Relaxed structures from a DFT study of an adatom of Mo on free-standing monolayer 2H-MoSe2

They can include metastable forms and reference structures, such as a clean host or a free molecule. Learned potentials proposed many of the starting structures, and made any amorphous part.

A slab (Mo37Se72, charge +1, net moment 5 μB), relaxed in r2SCAN+rVV10:
109
Lattice="19.822 0 0 -9.911 17.1663 0 0 0 19" pbc="T T F"
Se 0.007 1.911 6.92
Se 3.31 1.911 6.894
Se 6.611 1.908 6.888
Se 9.911 1.908 6.89
Se 13.212 1.911 6.897
Se 16.515 1.912 6.921
Se -1.652 4.766 6.903
Se 1.658 4.771 6.895
Se 4.959 4.77 6.89
Se 8.26 4.769 6.888
Se 11.561 4.77 6.892
Se 14.861 4.77 6.898
Se -3.305 7.626 6.896
Se 0.001 7.627 6.895
Se 3.305 7.631 6.89
Se 6.609 7.629 6.888
Se 9.91 7.628 6.889
Se 13.213 7.63 6.891
Se -4.956 10.489 6.891
Se -1.652 10.489 6.892
Se 1.653 10.49 6.891
Se 4.955 10.488 6.89
Se 8.259 10.486 6.89
Se 11.563 10.487 6.89
Se 6.609 13.345 6.895
Se 9.911 13.344 6.895
Se -6.61 13.351 6.893
Se -3.304 13.351 6.89
Se 0.002 13.352 6.891
Se 3.308 13.353 6.894
Se -8.261 16.213 6.901
Se -4.957 16.214 6.893
Se -1.65 16.213 6.89
Se 1.656 16.215 6.894
Se 4.961 16.215 6.903
Se 8.261 16.206 6.919
Mo 6.609 0.002 8.548
Mo 9.911 0.002 8.549
Mo 4.964 2.863 8.55
Mo 8.26 2.862 8.547
Mo 6.61 5.723 8.547
Mo 9.909 5.723 8.549
Mo 1.654 8.583 8.55
Mo 4.957 8.582 8.548
Mo 8.259 8.58 8.548
Mo 11.561 8.581 8.548
Mo -3.304 11.444 8.549
Mo 0.001 11.444 8.549
Mo 3.305 11.443 8.549
Mo 13.213 11.442 8.549
Mo -4.956 14.305 8.549
Mo -1.651 14.306 8.548
Mo 3.305 0.002 8.555
Mo 13.216 0.003 8.557
Mo -1.65 2.872 8.57
Mo 1.676 2.874 8.56
Mo 11.557 2.863 8.552
Mo 14.846 2.874 8.562
Mo 0.003 5.721 8.558
Mo 3.31 5.727 8.551
Mo 13.21 5.727 8.553
Mo 16.516 5.722 8.559
Mo -1.652 8.582 8.551
Mo 14.864 8.583 8.551
Mo 6.606 11.437 8.551
Mo 9.913 11.436 8.551
Mo 1.654 14.306 8.55
Mo 4.959 14.303 8.557
Mo 8.26 14.279 8.56
Mo 11.562 14.303 8.555
Mo -9.9 17.161 8.568
Mo 6.602 17.162 8.569
Se 0.026 1.922 10.225
Se 3.327 1.91 10.213
Se 6.614 1.908 10.207
Se 9.906 1.908 10.208
Se 13.195 1.91 10.215
Se 16.499 1.92 10.227
Se -1.651 4.784 10.22
Se 1.667 4.785 10.214
Se 4.964 4.772 10.207
Se 8.259 4.769 10.206
Se 11.556 4.772 10.209
Se 14.854 4.785 10.216
Se -3.306 7.635 10.211
Se 0.003 7.635 10.21
Se 3.308 7.634 10.208
Se 6.609 7.628 10.206
Se 9.91 7.628 10.207
Se 13.21 7.634 10.209
Se -4.956 10.491 10.207
Se -1.652 10.492 10.207
Se 1.652 10.491 10.207
Se 4.954 10.485 10.208
Se 8.259 10.482 10.208
Se 11.565 10.484 10.208
Se -6.604 13.347 10.208
Se 3.302 13.348 10.209
Se 6.601 13.331 10.214
Se 9.92 13.331 10.213
Se -3.303 13.351 10.206
Se 0 13.352 10.206
Se -8.244 16.204 10.218
Se -4.949 16.212 10.207
Se -1.651 16.212 10.206
Se 1.648 16.212 10.209
Se 4.945 16.205 10.218
Se 8.261 16.185 10.224
Mo 18.19 0.947 12.112

A slab (Mo37Se72, charge +1, net moment 5 μB), relaxed in HSE06:
109
Lattice="19.6876 0 0 -9.8438 17.05 0 0 0 19" pbc="T T F"
Se 6.562 1.897 6.937
Se 9.845 1.897 6.928
Se 13.128 1.897 6.937
Se -1.643 4.728 6.949
Se 1.644 4.728 6.949
Se 4.924 4.733 6.937
Se 8.204 4.736 6.928
Se 11.485 4.736 6.928
Se 14.765 4.733 6.937
Se -3.282 7.575 6.929
Se 0.001 7.57 6.933
Se 3.284 7.575 6.929
Se 6.565 7.576 6.928
Se 9.845 7.577 6.928
Se 13.124 7.576 6.928
Se -4.924 10.419 6.929
Se -1.641 10.418 6.926
Se 1.643 10.418 6.926
Se 4.925 10.419 6.929
Se 8.207 10.419 6.937
Se 11.482 10.419 6.937
Se -6.57 13.262 6.948
Se -3.287 13.265 6.933
Se 0.001 13.263 6.926
Se 3.289 13.265 6.933
Se 6.572 13.262 6.949
Se -4.926 16.109 6.948
Se -1.641 16.105 6.929
Se 1.643 16.105 6.929
Se 4.928 16.109 6.948
Se 0.001 1.881 7.003
Se 3.283 1.895 6.958
Se 16.406 1.895 6.958
Se 9.845 13.26 6.958
Se -8.214 16.109 7.003
Se 8.215 16.109 7.003
Mo 3.301 0.011 8.62
Mo 6.571 0.002 8.588
Mo 9.845 0.002 8.579
Mo 13.119 0.002 8.588
Mo 16.388 0.011 8.62
Mo 4.929 2.845 8.598
Mo 8.207 2.844 8.581
Mo 11.483 2.844 8.581
Mo 14.76 2.845 8.599
Mo 1.661 2.852 8.62
Mo 18.029 2.852 8.62
Mo -3.286 5.689 8.589
Mo 0.001 5.682 8.595
Mo 3.287 5.689 8.589
Mo 6.567 5.684 8.581
Mo 9.845 5.683 8.579
Mo 13.122 5.684 8.582
Mo -4.923 8.524 8.579
Mo -1.641 8.525 8.579
Mo 1.643 8.525 8.579
Mo 4.924 8.524 8.579
Mo 8.205 8.521 8.582
Mo 11.484 8.521 8.582
Mo -6.56 11.359 8.589
Mo -3.281 11.365 8.579
Mo 0.001 11.367 8.575
Mo 3.283 11.365 8.579
Mo 6.561 11.359 8.589
Mo 9.845 11.359 8.599
Mo -4.922 14.209 8.594
Mo -1.639 14.209 8.579
Mo 1.641 14.209 8.579
Mo 4.924 14.209 8.594
Mo 8.204 14.186 8.62
Mo 11.485 14.186 8.62
Mo 0.001 0 8.668
Se 6.579 1.897 10.24
Se 9.845 1.895 10.231
Se 13.111 1.897 10.24
Se 4.933 4.748 10.24
Se 8.208 4.738 10.232
Se 11.481 4.738 10.232
Se 14.756 4.748 10.24
Se -3.283 7.587 10.233
Se 0.001 7.586 10.233
Se 3.285 7.587 10.233
Se 6.564 7.577 10.231
Se 9.845 7.573 10.232
Se 13.125 7.577 10.231
Se -4.915 10.412 10.233
Se -1.638 10.42 10.228
Se 1.64 10.42 10.228
Se 4.916 10.412 10.233
Se 8.199 10.404 10.24
Se 11.49 10.404 10.24
Se -3.273 13.257 10.233
Se 0.001 13.259 10.227
Se 3.274 13.257 10.233
Se -1.631 16.101 10.233
Se 1.632 16.101 10.233
Se 3.307 1.909 10.265
Se 16.382 1.909 10.265
Se 0.001 1.972 10.285
Se -1.653 4.765 10.251
Se 1.654 4.765 10.251
Se -6.543 13.235 10.251
Se 6.545 13.235 10.251
Se 9.845 13.232 10.265
Se -8.135 16.064 10.285
Se -4.89 16.099 10.251
Se 4.891 16.099 10.251
Se 8.137 16.064 10.285
Mo 0.001 0.001 12.074

A slab (Mo37Se72, charge +1, net moment 5 μB), relaxed in HSE06:
109
Lattice="19.6876 0 0 -9.8438 17.05 0 0 0 19" pbc="T T F"
Se 3.284 1.9 6.84
Se 6.564 1.896 6.832
Se 9.844 1.896 6.832
Se 13.125 1.9 6.841
Se -1.641 4.735 6.843
Se 1.647 4.736 6.841
Se 4.925 4.737 6.833
Se 8.204 4.737 6.831
Se 11.483 4.737 6.835
Se 14.76 4.736 6.842
Se -3.283 7.575 6.836
Se 0.001 7.575 6.836
Se 3.284 7.578 6.832
Se 6.564 7.577 6.831
Se 9.843 7.577 6.831
Se 13.123 7.578 6.833
Se -4.923 10.418 6.831
Se -1.64 10.418 6.831
Se 1.642 10.419 6.832
Se 4.923 10.418 6.832
Se 8.203 10.417 6.834
Se 11.484 10.417 6.832
Se -6.565 13.26 6.834
Se -3.282 13.261 6.831
Se 0.002 13.262 6.83
Se 3.285 13.262 6.835
Se 6.567 13.257 6.84
Se 9.842 13.255 6.84
Se -8.203 16.103 6.841
Se -4.923 16.105 6.834
Se -1.64 16.104 6.831
Se 1.643 16.106 6.835
Se 4.924 16.104 6.842
Se 0.008 1.899 6.858
Se 16.401 1.899 6.859
Se 8.205 16.094 6.858
Mo 3.283 0.002 8.49
Mo 6.564 0.002 8.483
Mo 9.843 0.002 8.483
Mo 13.125 0.002 8.491
Mo 4.929 2.844 8.487
Mo 8.204 2.843 8.483
Mo 11.479 2.843 8.488
Mo -1.639 2.851 8.499
Mo 1.659 2.851 8.5
Mo 14.75 2.852 8.502
Mo 0.003 5.683 8.491
Mo 3.287 5.687 8.487
Mo 6.565 5.684 8.483
Mo 9.843 5.684 8.484
Mo 13.121 5.688 8.489
Mo 16.404 5.683 8.492
Mo -4.924 8.525 8.484
Mo -1.641 8.524 8.484
Mo 1.643 8.525 8.484
Mo 4.924 8.524 8.483
Mo 8.204 8.522 8.484
Mo 11.483 8.524 8.484
Mo -3.281 11.366 8.481
Mo 0.001 11.367 8.481
Mo 3.283 11.365 8.484
Mo 6.562 11.36 8.488
Mo 9.845 11.36 8.488
Mo 13.124 11.364 8.483
Mo -8.203 14.205 8.49
Mo -4.922 14.208 8.483
Mo -1.64 14.209 8.481
Mo 1.642 14.209 8.483
Mo 4.924 14.207 8.491
Mo 8.205 14.188 8.5
Mo -9.835 17.046 8.498
Mo 6.556 17.045 8.499
Se 0.013 1.9 10.147
Se 3.303 1.896 10.143
Se 6.569 1.894 10.135
Se 9.838 1.894 10.136
Se 13.106 1.896 10.144
Se 16.399 1.9 10.148
Se 4.93 4.74 10.137
Se 8.204 4.737 10.134
Se 11.478 4.74 10.138
Se -1.64 4.751 10.144
Se 1.653 4.752 10.143
Se 14.754 4.753 10.145
Se -3.283 7.584 10.137
Se 0.002 7.584 10.136
Se 3.285 7.583 10.136
Se 6.564 7.577 10.134
Se 9.843 7.577 10.135
Se 13.122 7.583 10.137
Se -4.921 10.42 10.133
Se -1.64 10.421 10.132
Se 1.64 10.42 10.133
Se 4.919 10.414 10.136
Se 8.203 10.411 10.137
Se 11.487 10.414 10.136
Se 6.555 13.243 10.143
Se 9.854 13.242 10.143
Se -6.558 13.256 10.136
Se -3.279 13.261 10.132
Se 0 13.261 10.132
Se 3.278 13.257 10.136
Se -8.189 16.095 10.143
Se -4.915 16.101 10.135
Se -1.64 16.102 10.132
Se 1.635 16.102 10.136
Se 4.91 16.095 10.143
Se 8.205 16.091 10.146
Mo 18.057 0.94 12.17

A slab (Mo37Se72, net moment 6 μB), relaxed in HSE06:
109
Lattice="19.6876 0 0 -9.8438 17.05 0 0 0 19" pbc="T T F"
Se 3.282 1.894 6.843
Se 6.562 1.894 6.831
Se 9.844 1.894 6.826
Se 13.126 1.894 6.831
Se 16.406 1.895 6.843
Se -1.641 4.728 6.841
Se 1.642 4.728 6.841
Se 4.922 4.735 6.831
Se 8.203 4.736 6.826
Se 11.485 4.736 6.826
Se 14.766 4.735 6.831
Se -3.281 7.576 6.829
Se 0 7.572 6.832
Se 3.281 7.576 6.829
Se 6.562 7.578 6.826
Se 9.844 7.578 6.826
Se 13.126 7.578 6.826
Se -4.922 10.42 6.829
Se -1.641 10.419 6.828
Se 1.641 10.419 6.828
Se 4.923 10.42 6.829
Se 8.204 10.42 6.831
Se 11.484 10.42 6.831
Se -6.569 13.264 6.841
Se -3.286 13.263 6.832
Se 0 13.261 6.828
Se 3.286 13.263 6.832
Se 6.57 13.264 6.841
Se 9.844 13.26 6.843
Se -4.928 16.107 6.841
Se -1.641 16.103 6.829
Se 1.642 16.103 6.829
Se 4.928 16.107 6.84
Se 0 1.883 6.87
Se -8.213 16.108 6.87
Se 8.213 16.108 6.87
Mo 0 -0.001 8.533
Mo 3.292 0.011 8.5
Mo 6.567 0 8.483
Mo 9.844 0 8.478
Mo 13.121 0 8.483
Mo 16.397 0.011 8.5
Mo 1.656 2.844 8.5
Mo 4.928 2.845 8.486
Mo 8.206 2.842 8.477
Mo 11.483 2.842 8.477
Mo 14.76 2.845 8.486
Mo 18.033 2.844 8.5
Mo -3.284 5.686 8.483
Mo 0 5.682 8.489
Mo 3.284 5.686 8.483
Mo 6.565 5.684 8.477
Mo 9.844 5.683 8.475
Mo 13.124 5.684 8.477
Mo -4.922 8.524 8.478
Mo -1.641 8.525 8.479
Mo 1.641 8.525 8.479
Mo 4.922 8.524 8.478
Mo 8.203 8.522 8.477
Mo 11.485 8.522 8.477
Mo -6.561 11.362 8.483
Mo -3.281 11.366 8.479
Mo 0 11.366 8.478
Mo 3.282 11.366 8.479
Mo 6.561 11.362 8.483
Mo 9.844 11.359 8.486
Mo -4.923 14.209 8.489
Mo -1.64 14.208 8.479
Mo 1.641 14.208 8.479
Mo 4.923 14.209 8.488
Mo 8.208 14.194 8.5
Mo 11.48 14.194 8.5
Se 6.571 1.896 10.132
Se 9.844 1.895 10.128
Se 13.117 1.897 10.132
Se -1.647 4.749 10.141
Se 1.647 4.749 10.141
Se 4.928 4.742 10.132
Se 8.206 4.737 10.127
Se 11.483 4.737 10.127
Se 14.76 4.742 10.132
Se -3.282 7.581 10.13
Se 0 7.582 10.132
Se 3.283 7.581 10.13
Se 6.563 7.577 10.128
Se 9.844 7.575 10.127
Se 13.125 7.577 10.128
Se -4.919 10.416 10.13
Se -1.64 10.42 10.128
Se 1.64 10.42 10.128
Se 4.919 10.416 10.13
Se 8.201 10.411 10.132
Se 11.487 10.411 10.132
Se -6.554 13.249 10.141
Se 6.555 13.248 10.14
Se -3.277 13.259 10.132
Se 0 13.26 10.128
Se 3.278 13.259 10.131
Se -4.907 16.101 10.141
Se -1.636 16.102 10.13
Se 1.637 16.102 10.13
Se 4.908 16.101 10.141
Se 0 1.93 10.18
Se 3.3 1.905 10.152
Se 16.388 1.905 10.152
Se 9.844 13.239 10.152
Se -8.172 16.085 10.18
Se 8.172 16.084 10.18
Mo 0 0 12.174

A slab (Mo37Se72, net moment 6 μB), relaxed in HSE06:
109
Lattice="19.6876 0 0 -9.8438 17.05 0 0 0 19" pbc="T T F"
Se 3.281 1.894 6.738
Se 6.563 1.892 6.733
Se 9.844 1.892 6.733
Se 13.126 1.894 6.738
Se 1.641 4.736 6.738
Se 4.922 4.735 6.732
Se 8.204 4.735 6.729
Se 11.486 4.735 6.732
Se 14.767 4.736 6.738
Se -3.279 7.573 6.741
Se -0.001 7.573 6.741
Se 3.28 7.579 6.733
Se 6.562 7.578 6.729
Se 9.845 7.578 6.729
Se 13.127 7.579 6.732
Se -4.921 10.42 6.736
Se -1.64 10.418 6.738
Se 1.64 10.42 6.736
Se 4.921 10.42 6.733
Se 8.204 10.42 6.732
Se 11.487 10.42 6.733
Se -6.565 13.265 6.741
Se -3.282 13.262 6.738
Se 0.002 13.262 6.738
Se 3.285 13.265 6.741
Se 6.563 13.261 6.738
Se 9.845 13.262 6.739
Se -4.926 16.104 6.741
Se -1.64 16.102 6.736
Se 1.646 16.104 6.741
Se -0.005 1.891 6.761
Se 16.412 1.891 6.76
Se -1.64 4.726 6.753
Se -8.211 16.108 6.754
Se 4.931 16.107 6.753
Se 8.204 16.109 6.761
Mo -0.001 0.001 8.417
Mo 3.281 0.003 8.396
Mo 6.564 0 8.386
Mo 9.844 0 8.386
Mo 13.126 0.003 8.395
Mo 16.408 0 8.417
Mo -1.64 2.84 8.417
Mo 1.651 2.847 8.387
Mo 4.926 2.842 8.384
Mo 8.204 2.842 8.381
Mo 11.481 2.842 8.384
Mo 14.757 2.847 8.387
Mo 0.003 5.681 8.395
Mo 3.284 5.686 8.384
Mo 6.564 5.684 8.379
Mo 9.843 5.684 8.379
Mo 13.123 5.686 8.384
Mo 16.404 5.681 8.395
Mo -4.922 8.525 8.386
Mo -1.64 8.525 8.389
Mo 1.642 8.525 8.386
Mo 4.923 8.525 8.381
Mo 8.204 8.524 8.379
Mo 11.485 8.525 8.381
Mo -6.562 11.366 8.386
Mo -3.281 11.367 8.387
Mo 0.001 11.366 8.387
Mo 3.282 11.366 8.386
Mo 6.562 11.363 8.384
Mo 9.846 11.363 8.384
Mo -4.922 14.208 8.39
Mo -1.64 14.208 8.387
Mo 1.641 14.208 8.39
Mo 4.926 14.207 8.395
Mo 8.204 14.197 8.387
Mo 11.482 14.207 8.396
Se 3.292 1.9 10.042
Se 6.566 1.896 10.034
Se 9.841 1.896 10.034
Se 13.116 1.9 10.042
Se 1.651 4.742 10.042
Se 4.927 4.739 10.031
Se 8.204 4.738 10.03
Se 11.481 4.738 10.031
Se 14.756 4.742 10.042
Se -3.283 7.58 10.039
Se 0.003 7.58 10.039
Se 3.285 7.579 10.034
Se 6.564 7.577 10.03
Se 9.843 7.577 10.03
Se 13.123 7.579 10.034
Se -4.922 10.419 10.036
Se -1.64 10.42 10.038
Se 1.642 10.419 10.036
Se 4.923 10.416 10.034
Se 8.204 10.414 10.031
Se 11.485 10.416 10.034
Se 6.563 13.249 10.042
Se 9.844 13.25 10.042
Se -6.561 13.257 10.04
Se -3.28 13.26 10.038
Se 0 13.26 10.038
Se 3.281 13.257 10.039
Se -4.918 16.103 10.039
Se -1.64 16.103 10.036
Se 1.638 16.103 10.039
Se 0.002 1.896 10.076
Se 16.405 1.895 10.076
Se -1.64 4.748 10.054
Se -8.193 16.097 10.054
Se 4.912 16.097 10.054
Se 8.204 16.1 10.076
Mo 18.052 0.948 12.271

A slab (Mo37Se72, net moment 2 μB), relaxed in HSE06:
109
Lattice="19.6876 0 0 -9.8438 17.05 0 0 0 19" pbc="T T F"
Se 0 2.077 7.502
Se 6.57 1.927 7.618
Se 9.844 1.928 7.601
Se 13.118 1.927 7.618
Se 8.21 4.789 7.648
Se 11.478 4.789 7.648
Se -3.275 13.228 7.647
Se 0 13.221 7.614
Se 3.276 13.228 7.647
Se -1.622 16.085 7.581
Se 1.623 16.085 7.581
Se 3.307 1.856 7.688
Se 16.381 1.856 7.688
Se -1.66 4.722 7.685
Se 1.66 4.722 7.685
Se 4.932 4.755 7.667
Se 14.757 4.755 7.667
Se 0 7.544 7.672
Se -3.29 7.568 7.679
Se 3.291 7.568 7.679
Se 6.585 7.621 7.699
Se 9.844 7.644 7.71
Se 13.104 7.621 7.699
Se -4.936 10.414 7.702
Se -1.644 10.383 7.656
Se 1.644 10.383 7.656
Se 4.936 10.414 7.702
Se -6.553 13.253 7.75
Se 6.554 13.253 7.75
Se -8.075 16.034 7.718
Se 8.075 16.034 7.718
Se -4.888 16.086 7.682
Se 4.888 16.086 7.682
Se 8.245 10.495 7.774
Se 11.444 10.495 7.774
Se 9.844 13.397 7.931
Mo 0 0.072 9.012
Mo 9.844 0.004 9.23
Mo 6.64 0.014 9.252
Mo 13.049 0.014 9.252
Mo 1.663 2.799 9.307
Mo 18.025 2.799 9.307
Mo 4.946 2.851 9.306
Mo 8.214 2.868 9.267
Mo 11.474 2.868 9.267
Mo 14.743 2.851 9.305
Mo 0 5.655 9.325
Mo 3.293 5.678 9.33
Mo 6.574 5.702 9.32
Mo 9.844 5.714 9.318
Mo 13.114 5.702 9.32
Mo 16.395 5.678 9.33
Mo -4.914 8.518 9.344
Mo -1.636 8.5 9.321
Mo 1.637 8.5 9.321
Mo 4.915 8.518 9.344
Mo -3.257 11.349 9.319
Mo 0 11.343 9.291
Mo 3.257 11.349 9.319
Mo -4.851 14.181 9.346
Mo -1.618 14.197 9.261
Mo 1.619 14.197 9.261
Mo 4.852 14.181 9.346
Mo 8.207 8.561 9.379
Mo 11.481 8.561 9.379
Mo -6.535 11.362 9.393
Mo 6.535 11.362 9.393
Mo -6.461 17.037 9.395
Mo 6.461 17.037 9.395
Mo 9.844 11.436 9.469
Mo -8.018 14.232 9.524
Mo 8.019 14.232 9.524
Se 0 1.738 10.932
Se 6.608 1.902 10.924
Se 9.844 1.894 10.898
Se 13.08 1.902 10.924
Se 0 13.253 10.922
Se -1.588 16.104 10.901
Se 1.589 16.104 10.901
Se 3.324 1.917 10.978
Se 16.364 1.917 10.978
Se -1.647 4.696 10.962
Se 1.648 4.696 10.962
Se 4.944 4.736 10.969
Se 8.214 4.735 10.952
Se 11.475 4.735 10.952
Se 14.744 4.736 10.968
Se 0 7.549 10.975
Se -3.269 7.561 10.985
Se 3.27 7.561 10.986
Se 6.557 7.576 10.996
Se 9.844 7.579 11.008
Se 13.131 7.576 10.996
Se -4.869 10.395 11.002
Se -1.618 10.399 10.963
Se 1.619 10.399 10.963
Se 4.869 10.395 11.002
Se -3.196 13.245 10.963
Se 3.196 13.245 10.963
Se -4.716 16.113 10.951
Se 4.716 16.113 10.951
Mo 9.844 16.142 11.045
Se 8.184 10.435 11.064
Se 11.504 10.435 11.064
Se -6.394 13.19 11.088
Se 6.394 13.19 11.089
Se 9.844 13.409 11.154
Se -7.518 15.942 11.498
Se 7.519 15.942 11.498

A slab (Mo37Se72, net moment 4 μB), relaxed in HSE06:
109
Lattice="19.6876 0 0 -9.8438 17.05 0 0 0 19" pbc="T T F"
Se 3.27 1.888 7.109
Se 6.555 1.894 7.074
Se 9.843 1.895 7.06
Se 13.13 1.895 7.078
Se 16.407 1.895 7.12
Se -1.646 4.728 7.096
Se 1.637 4.723 7.094
Se 4.918 4.729 7.074
Se 8.202 4.735 7.06
Se 11.485 4.735 7.063
Se 14.766 4.731 7.082
Se -3.283 7.577 7.065
Se -0.002 7.569 7.071
Se 3.28 7.576 7.061
Se 6.563 7.576 7.06
Se 9.843 7.578 7.063
Se 13.123 7.576 7.065
Se -4.923 10.418 7.065
Se -1.642 10.418 7.059
Se 1.641 10.419 7.058
Se 4.924 10.422 7.063
Se 8.206 10.423 7.079
Se 11.481 10.422 7.082
Se -6.573 13.26 7.096
Se -3.29 13.263 7.071
Se 0 13.261 7.057
Se 3.291 13.266 7.07
Se 6.579 13.273 7.1
Se 9.844 13.261 7.121
Se -4.934 16.106 7.094
Se -1.643 16.102 7.061
Se 1.644 16.103 7.062
Se 4.941 16.11 7.1
Se -0.011 1.861 7.206
Se -8.237 16.109 7.205
Se 8.253 16.132 7.229
Mo 9.842 -0.001 8.709
Mo 4.926 2.844 8.738
Mo 8.204 2.843 8.713
Mo 11.478 2.843 8.716
Mo 14.752 2.847 8.747
Mo -3.286 5.7 8.73
Mo -0.002 5.689 8.739
Mo 3.286 5.695 8.724
Mo 6.564 5.684 8.713
Mo 9.842 5.682 8.711
Mo 13.119 5.686 8.718
Mo -4.922 8.525 8.714
Mo -1.643 8.528 8.714
Mo 1.641 8.528 8.711
Mo 4.92 8.524 8.709
Mo 8.201 8.519 8.716
Mo 11.484 8.519 8.718
Mo -6.55 11.354 8.73
Mo -3.279 11.363 8.714
Mo 0 11.366 8.707
Mo 3.278 11.364 8.712
Mo 6.554 11.356 8.727
Mo 9.842 11.352 8.747
Mo -4.918 14.203 8.739
Mo -1.638 14.207 8.711
Mo 1.637 14.206 8.712
Mo 4.916 14.205 8.744
Mo -3.269 17.048 8.724
Mo 3.268 17.048 8.727
Mo 3.316 0.012 8.778
Mo 16.359 0.025 8.792
Mo 1.669 2.865 8.778
Mo 17.999 2.877 8.784
Mo 11.492 14.15 8.785
Mo 8.202 14.156 8.793
Mo 0.033 0.017 8.913
Se 3.313 1.912 10.418
Se 6.58 1.896 10.373
Se 9.84 1.892 10.362
Se 13.099 1.895 10.379
Se 16.364 1.924 10.43
Se 8.205 4.737 10.362
Se 11.477 4.737 10.364
Se -1.661 4.791 10.405
Se 1.659 4.784 10.396
Se 4.932 4.75 10.373
Se 14.751 4.755 10.379
Se -3.285 7.595 10.371
Se 0.001 7.596 10.37
Se 3.284 7.592 10.365
Se 6.559 7.576 10.362
Se 9.841 7.571 10.364
Se 13.124 7.577 10.366
Se -4.908 10.407 10.371
Se -1.636 10.422 10.362
Se 1.637 10.421 10.36
Se 4.91 10.409 10.366
Se 8.191 10.397 10.379
Se 11.494 10.397 10.38
Se -6.524 13.216 10.405
Se 6.527 13.219 10.405
Se 9.848 13.21 10.43
Se -3.265 13.252 10.37
Se 0 13.257 10.36
Se 3.264 13.251 10.371
Se -4.871 16.095 10.396
Se -1.627 16.098 10.365
Se 1.626 16.097 10.366
Se 4.867 16.093 10.405
Se 0.002 2.05 10.478
Se -8.066 16.026 10.478
Se 8.006 15.989 10.567
Mo 9.807 17.028 11.943

A slab (Mo37Se72, net moment 4 μB), relaxed in HSE06:
109
Lattice="19.6876 0 0 -9.8438 17.05 0 0 0 19" pbc="T T F"
Se 6.548 1.891 7.041
Se 9.843 1.891 7.024
Se 13.139 1.892 7.041
Se 4.916 4.726 7.036
Se 8.2 4.726 7.022
Se 11.487 4.726 7.022
Se 14.771 4.727 7.036
Se -3.281 7.583 7.019
Se 0 7.582 7.026
Se 3.281 7.583 7.019
Se 6.56 7.567 7.019
Se 9.844 7.565 7.018
Se 13.128 7.567 7.019
Se -4.92 10.417 7.018
Se -1.641 10.426 7.016
Se 1.642 10.426 7.016
Se 4.922 10.418 7.018
Se 8.2 10.404 7.03
Se 11.488 10.404 7.03
Se -6.568 13.252 7.036
Se -3.293 13.269 7.032
Se 0 13.268 7.019
Se 3.294 13.27 7.031
Se 6.571 13.254 7.039
Se -1.649 16.105 7.026
Se 1.648 16.106 7.026
Se -0.001 1.924 7.117
Se 3.262 1.889 7.077
Se 16.424 1.891 7.077
Se -1.644 4.746 7.052
Se 1.644 4.745 7.052
Se 9.842 13.227 7.054
Se -4.953 16.11 7.057
Se 4.951 16.111 7.057
Se -8.273 16.107 7.177
Se 8.268 16.109 7.173
Mo 3.295 0.01 8.741
Mo 9.843 -0.002 8.674
Mo 16.391 0.011 8.74
Mo 4.918 2.845 8.704
Mo 8.203 2.837 8.677
Mo 11.483 2.837 8.677
Mo 14.768 2.846 8.703
Mo -1.657 2.89 8.738
Mo 1.656 2.889 8.738
Mo -3.289 5.706 8.684
Mo 0 5.707 8.695
Mo 3.289 5.705 8.684
Mo 6.562 5.677 8.674
Mo 9.843 5.674 8.67
Mo 13.125 5.678 8.674
Mo -4.92 8.524 8.668
Mo -1.641 8.535 8.67
Mo 1.642 8.536 8.67
Mo 4.921 8.525 8.668
Mo 8.201 8.506 8.671
Mo 11.487 8.506 8.671
Mo 9.845 11.329 8.691
Mo -6.549 11.351 8.681
Mo -3.281 11.365 8.67
Mo 0 11.372 8.666
Mo 3.282 11.365 8.67
Mo 6.551 11.352 8.681
Mo 8.208 14.107 8.724
Mo 11.485 14.1 8.723
Mo -4.931 14.204 8.696
Mo -1.64 14.21 8.673
Mo 1.64 14.21 8.673
Mo 4.931 14.205 8.696
Mo -3.281 17.045 8.689
Mo 3.28 17.046 8.689
Mo -0.005 0.138 8.847
Se 6.573 1.893 10.337
Se 9.843 1.89 10.326
Se 13.113 1.894 10.337
Se 8.205 4.732 10.323
Se 11.482 4.732 10.323
Se 4.929 4.751 10.337
Se 14.758 4.752 10.337
Se -3.285 7.601 10.326
Se 0 7.608 10.329
Se 3.285 7.601 10.326
Se 6.56 7.571 10.32
Se 9.844 7.564 10.32
Se 13.128 7.571 10.32
Se -4.911 10.408 10.325
Se -1.638 10.428 10.319
Se 1.639 10.428 10.319
Se 4.912 10.408 10.325
Se 8.192 10.385 10.329
Se 11.497 10.385 10.329
Se -3.274 13.255 10.326
Se 0 13.261 10.321
Se 3.274 13.255 10.326
Se -1.634 16.098 10.328
Se 1.633 16.098 10.328
Se 3.297 1.912 10.377
Se 16.389 1.914 10.376
Se -1.662 4.808 10.356
Se 1.662 4.807 10.356
Se -6.534 13.211 10.363
Se 6.536 13.214 10.36
Se 9.843 13.18 10.372
Se -8.124 16.012 10.411
Se 8.121 16.016 10.411
Se -4.895 16.092 10.357
Se 4.893 16.094 10.357
Se -0.001 2.114 10.464
Mo 0.002 0.061 11.984
